Relaxed structures: Fm-3m LaBi(100) on F-43m AlSb(110)

6 cells of LaBi(100) on 5 of AlSb(110), with [01-3] along [1-11]; the film is strained by +4.0% and −2.0% in the plane and +0.0% along its normal. The learned potential PET-MAD placed the film on the substrate, for up to three pairs of terminations. DFT then relaxed up to 6 Å on each side of the interface, with the rest of the substrate held and the rest of the film rigid, and the same atoms of each slab alone.

The interface (55 Al, 24 Bi, 24 La and 55 Sb atoms), relaxed in r2SCAN+rVV10:
158
Lattice="-8.7189 6.1652 0 -4.3594 -12.3304 0 0 0 48" pbc="T T F"
Sb -6.543 -10.596 6.695
Sb -10.903 -4.431 6.695
Sb -6.543 -4.431 6.695
Sb -2.184 -4.431 6.695
Sb -6.543 1.735 6.695
Al -4.366 -11.844 7.505
Al -8.726 -5.679 7.505
Al -4.366 -5.679 7.505
Al -8.726 0.486 7.505
Al -4.366 0.486 7.505
Al -6.537 -9.275 9.023
Al -10.896 -3.109 9.023
Al -6.537 -3.109 9.023
Al -2.177 -3.109 9.023
Al -6.537 3.056 9.023
Sb -8.717 -7.724 9.162
Sb -4.357 -7.724 9.162
Sb -8.717 -1.559 9.162
Sb -4.357 -1.559 9.162
Sb -8.717 4.606 9.162
Al -4.36 -12.31 11.321
Sb -6.538 -10.76 11.276
Al -8.72 -6.145 11.321
Al -4.36 -6.145 11.321
Sb -10.897 -4.595 11.276
Sb -6.538 -4.595 11.276
Sb -2.178 -4.595 11.276
Al -8.72 0.02 11.321
Al -4.36 0.02 11.321
Sb -6.538 1.571 11.276
Al -6.539 -9.248 13.478
Sb -8.719 -7.707 13.478
Sb -4.359 -7.707 13.478
Al -10.899 -3.083 13.478
Al -6.539 -3.083 13.478
Al -2.18 -3.083 13.478
Sb -8.719 -1.541 13.478
Sb -4.359 -1.541 13.478
Al -6.539 3.083 13.478
Sb -8.719 4.624 13.478
Al -8.719 -6.165 15.658
Al -4.359 -6.165 15.658
Sb -10.899 -4.624 15.658
Sb -6.539 -4.624 15.658
Sb -2.18 -4.624 15.658
Al -8.719 0 15.658
Al -4.359 0 15.658
Al 0 0 15.658
Sb -6.539 1.541 15.658
Sb -2.18 1.541 15.658
Al -6.539 -9.248 17.838
Sb -8.719 -7.707 17.838
Sb -4.359 -7.707 17.838
Al -10.899 -3.083 17.838
Al -6.539 -3.083 17.838
Al -2.18 -3.083 17.838
Sb -8.719 -1.541 17.838
Sb -4.359 -1.541 17.838
Al -6.539 3.083 17.838
Sb -8.719 4.624 17.838
Al -8.719 -6.165 20.017
Al -4.359 -6.165 20.017
Sb -10.899 -4.624 20.017
Sb -6.539 -4.624 20.017
Sb -2.18 -4.624 20.017
Al -8.719 0 20.017
Al -4.359 0 20.017
Al 0 0 20.017
Sb -6.539 1.541 20.017
Sb -2.18 1.541 20.017
Al -6.539 -9.248 22.197
Sb -8.719 -7.707 22.197
Sb -4.359 -7.707 22.197
Al -10.899 -3.083 22.197
Al -6.539 -3.083 22.197
Al -2.18 -3.083 22.197
Sb -8.719 -1.541 22.197
Sb -4.359 -1.541 22.197
Al -6.539 3.083 22.197
Sb -8.719 4.624 22.197
Al -8.714 -6.159 24.335
Sb -10.912 -4.685 24.318
Sb -2.164 1.474 24.303
Al -4.345 -6.126 24.372
Sb -6.546 -4.595 24.403
Sb -2.164 -4.589 24.373
Al -8.719 0.008 24.397
Al -4.388 0.007 24.387
Sb -6.557 1.551 24.371
Al -8.716 6.08 24.464
Al -6.485 -9.224 26.365
Sb -8.753 -7.828 26.427
Al -10.77 -3.086 26.402
Sb -4.271 -7.78 26.474
Al -2.268 -3.036 26.538
Al -6.563 -3.038 26.59
Sb -8.717 -1.464 26.635
Sb -4.405 -1.472 26.61
Al -6.612 2.993 26.61
Sb -8.728 4.617 26.786
Al -8.652 -5.871 28.114
Sb -6.515 -10.608 28.541
Al -4.404 -6.354 28.691
Sb -6.427 -4.651 28.724
Sb -2.373 -4.47 28.741
Sb -10.708 -4.364 28.729
Al -4.239 -11.959 28.77
Al -4.196 0.047 28.82
Al -8.942 0.147 28.826
Sb -6.623 1.498 28.834
Bi -5.275 -7.389 31.265
Bi -3.33 -1.148 31.295
La -8.709 3.603 31.281
La -4.409 -4.223 31.421
La -8.651 -6.131 31.478
La -10.863 -2.478 31.522
Bi -12.23 -5.648 31.576
Bi -7.639 -3.049 31.603
La -6.487 -0.051 31.637
Bi -5.299 3.167 31.577
La -6.598 -10.373 31.653
Bi -9.738 0.499 31.665
Bi -8.758 3.856 34.701
La -5.404 -7.359 34.751
Bi -8.685 -6.331 34.785
La -12.008 -5.388 34.794
Bi -4.327 -4.288 34.761
La -7.602 -3.277 34.812
Bi -10.931 -2.312 34.818
La -3.263 -1.206 34.759
La -9.809 0.799 34.83
La -5.449 2.917 34.794
Bi -6.514 -10.447 34.879
Bi -6.495 -0.17 34.88
La -6.533 -10.459 38.133
Bi -5.45 -7.376 38.063
La -8.713 -6.349 38.133
Bi -11.989 -5.321 38.063
La -4.353 -4.294 38.133
Bi -7.629 -3.266 38.063
La -10.892 -2.239 38.133
Bi -3.27 -1.211 38.063
La -6.533 -0.184 38.133
Bi -9.809 0.844 38.063
Bi -5.45 2.9 38.063
La -8.713 3.926 38.133
La -5.45 -7.372 41.266
La -11.989 -5.316 41.266
La -7.63 -3.261 41.266
La -3.27 -1.206 41.266
La -9.809 0.849 41.266
La -5.45 2.904 41.266
Bi -6.536 -10.456 41.417
Bi -8.716 -6.346 41.417
Bi -4.356 -4.291 41.417
Bi -10.896 -2.236 41.417
Bi -6.536 -0.181 41.417
Bi -8.716 3.929 41.417

The strained slab of Fm-3m LaBi(100) alone (24 Bi and 24 La atoms), relaxed in r2SCAN+rVV10:
48
Lattice="-8.7189 6.1652 0 -4.3594 -12.3304 0 0 0 23.04" pbc="T T F"
Bi -5.526 -7.792 6.521
Bi -12.065 -5.737 6.521
Bi -7.705 -3.682 6.521
Bi -3.346 -1.627 6.521
Bi -9.885 0.428 6.521
Bi -5.526 2.483 6.521
La -8.795 -6.765 6.683
La -4.436 -4.71 6.683
La -10.975 -2.655 6.683
La -6.616 -0.6 6.683
La -2.256 1.455 6.683
La -8.795 3.511 6.683
La -5.522 -7.795 9.848
La -12.061 -5.74 9.848
La -7.701 -3.685 9.848
La -3.342 -1.63 9.848
La -9.881 0.426 9.848
La -5.522 2.481 9.848
Bi -8.791 -6.767 9.913
Bi -4.432 -4.712 9.913
Bi -10.971 -2.657 9.913
Bi -6.612 -0.602 9.913
Bi -2.252 1.453 9.913
Bi -8.791 3.508 9.913
Bi -5.518 -7.798 13.151
La -8.781 -6.771 13.221
Bi -12.057 -5.743 13.151
La -4.422 -4.716 13.221
Bi -7.698 -3.687 13.151
La -10.961 -2.661 13.221
Bi -3.339 -1.632 13.151
La -6.602 -0.606 13.221
Bi -9.878 0.423 13.151
La -2.242 1.449 13.221
Bi -5.518 2.478 13.151
La -8.781 3.504 13.221
La -5.519 -7.793 16.354
La -12.058 -5.738 16.354
La -7.699 -3.683 16.354
La -3.339 -1.628 16.354
La -9.878 0.427 16.354
La -5.519 2.482 16.354
Bi -8.785 -6.768 16.505
Bi -4.425 -4.713 16.505
Bi -10.964 -2.658 16.505
Bi -6.605 -0.603 16.505
Bi -2.245 1.452 16.505
Bi -8.785 3.507 16.505
